Relaxed structures: FrBe2BO3F2

Biaxial strain was applied to FrBe2BO3F2 in the (0001) plane. Positive strain is tensile. Indices refer to the conventional cell of the ordered crystal (R32). The atoms and the rest of the lattice relaxed, so that the only stress is the imposed one.

FrBe2BO3F2 (R32), relaxed in BEEF-vdW (VASP):
{"group": "R32", "cell": {"a": 4.515, "c": 22.689}, "sites": [["B", "3b", 0, 0, 0.5], ["Be", "6c", 0, 0, 0.1912], ["F", "6c", 0, 0, 0.2601], ["Fr", "3a", 0, 0, 0], ["O", "9e", 0, 0.6933, 0.5]]}

FrBe2BO3F2 (R32), -2% biaxial strain in the (0001) plane, relaxed in r2SCAN (our DFT code):
{"group": "R32", "cell": {"a": 4.374, "c": 22.537}, "sites": [["B", "3b", 0, 0, 0.5], ["Be", "6c", 0, 0, 0.192], ["F", "6c", 0, 0, 0.2603], ["Fr", "3a", 0, 0, 0], ["O", "9e", 0, 0.6887, 0.5]]}

FrBe2BO3F2 (R32), -2% biaxial strain in the (0001) plane, relaxed in PBEsol (our DFT code):
{"group": "R32", "cell": {"a": 4.379, "c": 22.342}, "sites": [["B", "3b", 0, 0, 0.5], ["Be", "6c", 0, 0, 0.1925], ["F", "6c", 0, 0, 0.2616], ["Fr", "3a", 0, 0, 0], ["O", "9e", 0, 0.6881, 0.5]]}

FrBe2BO3F2 (R32), -2% biaxial strain in the (0001) plane, relaxed in BEEF-vdW (VASP):
{"group": "R32", "cell": {"a": 4.424, "c": 23.166}, "sites": [["B", "3b", 0, 0, 0.5], ["Be", "6c", 0, 0, 0.1917], ["F", "6c", 0, 0, 0.2594], ["Fr", "3a", 0, 0, 0], ["O", "9e", 0, 0.6897, 0.5]]}

FrBe2BO3F2 (R32), -1% biaxial strain in the (0001) plane, relaxed in r2SCAN (our DFT code):
{"group": "R32", "cell": {"a": 4.419, "c": 22.284}, "sites": [["B", "3b", 0, 0, 0.5], ["Be", "6c", 0, 0, 0.1918], ["F", "6c", 0, 0, 0.2607], ["Fr", "3a", 0, 0, 0], ["O", "9e", 0, 0.6905, 0.5]]}

FrBe2BO3F2 (R32), -1% biaxial strain in the (0001) plane, relaxed in PBEsol (our DFT code):
{"group": "R32", "cell": {"a": 4.423, "c": 22.087}, "sites": [["B", "3b", 0, 0, 0.5], ["Be", "6c", 0, 0, 0.1922], ["F", "6c", 0, 0, 0.262], ["Fr", "3a", 0, 0, 0], ["O", "9e", 0, 0.6899, 0.5]]}

FrBe2BO3F2 (R32), -1% biaxial strain in the (0001) plane, relaxed in BEEF-vdW (VASP):
{"group": "R32", "cell": {"a": 4.469, "c": 22.934}, "sites": [["B", "3b", 0, 0, 0.5], ["Be", "6c", 0, 0, 0.1914], ["F", "6c", 0, 0, 0.2597], ["Fr", "3a", 0, 0, 0], ["O", "9e", 0, 0.6915, 0.5]]}

FrBe2BO3F2 (R32), +1% biaxial strain in the (0001) plane, relaxed in r2SCAN (our DFT code):
{"group": "R32", "cell": {"a": 4.508, "c": 21.784}, "sites": [["B", "3b", 0, 0, 0.5], ["Be", "6c", 0, 0, 0.1913], ["F", "6c", 0, 0, 0.2616], ["Fr", "3a", 0, 0, 0], ["O", "9e", 0, 0.6941, 0.5]]}

FrBe2BO3F2 (R32), +1% biaxial strain in the (0001) plane, relaxed in PBEsol (our DFT code):
{"group": "R32", "cell": {"a": 4.513, "c": 21.585}, "sites": [["B", "3b", 0, 0, 0.5], ["Be", "6c", 0, 0, 0.1917], ["F", "6c", 0, 0, 0.2629], ["Fr", "3a", 0, 0, 0], ["O", "9e", 0, 0.6936, 0.5]]}

FrBe2BO3F2 (R32), +1% biaxial strain in the (0001) plane, relaxed in BEEF-vdW (VASP):
{"group": "R32", "cell": {"a": 4.559, "c": 22.48}, "sites": [["B", "3b", 0, 0, 0.5], ["Be", "6c", 0, 0, 0.191], ["F", "6c", 0, 0, 0.2604], ["Fr", "3a", 0, 0, 0], ["O", "9e", 0, 0.695, 0.5]]}

FrBe2BO3F2 (R32), +2% biaxial strain in the (0001) plane, relaxed in r2SCAN (our DFT code):
{"group": "R32", "cell": {"a": 4.553, "c": 21.54}, "sites": [["B", "3b", 0, 0, 0.5], ["Be", "6c", 0, 0, 0.1912], ["F", "6c", 0, 0, 0.2621], ["Fr", "3a", 0, 0, 0], ["O", "9e", 0, 0.6959, 0.5]]}

FrBe2BO3F2 (R32), +2% biaxial strain in the (0001) plane, relaxed in PBEsol (our DFT code):
{"group": "R32", "cell": {"a": 4.557, "c": 21.341}, "sites": [["B", "3b", 0, 0, 0.5], ["Be", "6c", 0, 0, 0.1915], ["F", "6c", 0, 0, 0.2634], ["Fr", "3a", 0, 0, 0], ["O", "9e", 0, 0.6954, 0.5]]}

FrBe2BO3F2 (R32), +2% biaxial strain in the (0001) plane, relaxed in BEEF-vdW (VASP):
{"group": "R32", "cell": {"a": 4.604, "c": 22.26}, "sites": [["B", "3b", 0, 0, 0.5], ["Be", "6c", 0, 0, 0.1909], ["F", "6c", 0, 0, 0.2608], ["Fr", "3a", 0, 0, 0], ["O", "9e", 0, 0.6968, 0.5]]}

FrBe2BO3F2 (R32), +2% biaxial strain in the (0001) plane, other dimensions held, relaxed in r2SCAN (our DFT code):
{"group": "R32", "cell": {"a": 4.553, "c": 22.034}, "sites": [["B", "3b", 0, 0, 0.5], ["Be", "6c", 0, 0, 0.1909], ["F", "6c", 0, 0, 0.2605], ["Fr", "3a", 0, 0, 0], ["O", "9e", 0, 0.6958, 0.5]]}

FrBe2BO3F2 (R32), +2% biaxial strain in the (0001) plane, other dimensions held, relaxed in PBEsol (our DFT code):
{"group": "R32", "cell": {"a": 4.557, "c": 21.837}, "sites": [["B", "3b", 0, 0, 0.5], ["Be", "6c", 0, 0, 0.1912], ["F", "6c", 0, 0, 0.2617], ["Fr", "3a", 0, 0, 0], ["O", "9e", 0, 0.6953, 0.5]]}

FrBe2BO3F2 (R32), +2% biaxial strain in the (0001) plane, other dimensions held, relaxed in BEEF-vdW (VASP):
{"group": "R32", "cell": {"a": 4.604, "c": 22.703}, "sites": [["B", "3b", 0, 0, 0.5], ["Be", "6c", 0, 0, 0.1906], ["F", "6c", 0, 0, 0.2594], ["Fr", "3a", 0, 0, 0], ["O", "9e", 0, 0.6967, 0.5]]}
